Relaxed surfaces of V3C2Ga2 (P63/mmc)

Miller indices refer to the conventional cell with roughly a = 2.9 Å, c = 22.7 Å. A slab's termination, or an adsorbate's site, needn't be the most stable one. Unless it was free, the lattice is the bulk crystal's, which may come from another functional.

A (0001) slab (4 C, 4 Ga and 6 V atoms), relaxed in r2SCAN:
14
Lattice="2.9334 0 0 -1.4667 2.5404 0 0 0 34.4894" pbc="T T F"
Ga 0 0 7.233
V 0 1.694 9.363
C 1.467 0.847 10.413
V 0 0 11.644
C 0 1.694 12.884
V 1.467 0.847 13.918
Ga 0 0 16.013
Ga 0 0 18.477
V 1.467 0.847 20.571
C 0 1.694 21.605
V 0 0 22.845
C 1.467 0.847 24.077
V 0 1.694 25.127
Ga 0 0 27.257

A (10-10) slab (20 C, 20 Ga and 30 V atoms), relaxed in r2SCAN:
70
Lattice="2.9334 0 0 0 22.3957 0 0 0 29.8022" pbc="T T F"
Ga 0 4.323 7.482
Ga 0 6.875 7.482
V 1.467 2.29 8.393
V 1.467 8.908 8.393
C 0 1.136 8.939
C 0 10.062 8.939
V 1.467 0.079 9.959
Ga 1.467 4.387 9.972
Ga 1.467 6.811 9.972
V 1.467 11.119 9.959
C 0 12.452 10.601
C 0 21.142 10.601
V 0 2.299 10.695
V 0 8.899 10.695
V 1.467 13.386 11.488
V 1.467 20.208 11.488
C 1.467 1.234 11.554
C 1.467 9.964 11.554
Ga 0 15.537 12.148
Ga 0 18.057 12.148
V 0 0.029 12.413
V 0 11.169 12.413
Ga 0 4.368 12.451
Ga 0 6.83 12.451
V 1.467 2.286 13.224
V 1.467 8.911 13.224
C 1.467 12.416 13.195
C 1.467 21.177 13.195
V 0 13.467 14.027
V 0 20.127 14.027
C 0 1.254 14.078
C 0 9.944 14.078
Ga 1.467 15.569 14.735
Ga 1.467 18.024 14.735
V 1.467 0 14.901
V 1.467 11.198 14.901
Ga 1.467 4.371 15.067
Ga 1.467 6.826 15.067
C 0 12.452 15.724
C 0 21.142 15.724
V 0 2.269 15.775
V 0 8.929 15.775
C 1.467 1.219 16.607
C 1.467 9.979 16.607
V 1.467 13.484 16.578
V 1.467 20.109 16.578
V 0 11.227 17.389
Ga 0 15.566 17.351
Ga 0 18.028 17.351
V 0 22.367 17.389
Ga 0 4.339 17.654
Ga 0 6.859 17.654
C 1.467 12.432 18.248
C 1.467 21.162 18.248
V 1.467 2.188 18.314
V 1.467 9.01 18.314
V 0 13.497 19.108
V 0 20.096 19.108
C 0 1.254 19.201
C 0 9.944 19.201
V 1.467 11.277 19.843
Ga 1.467 15.585 19.831
Ga 1.467 18.009 19.831
V 1.467 22.317 19.843
C 0 12.334 20.863
C 0 21.26 20.863
V 1.467 13.488 21.409
V 1.467 20.106 21.409
Ga 0 15.521 22.32
Ga 0 18.073 22.32
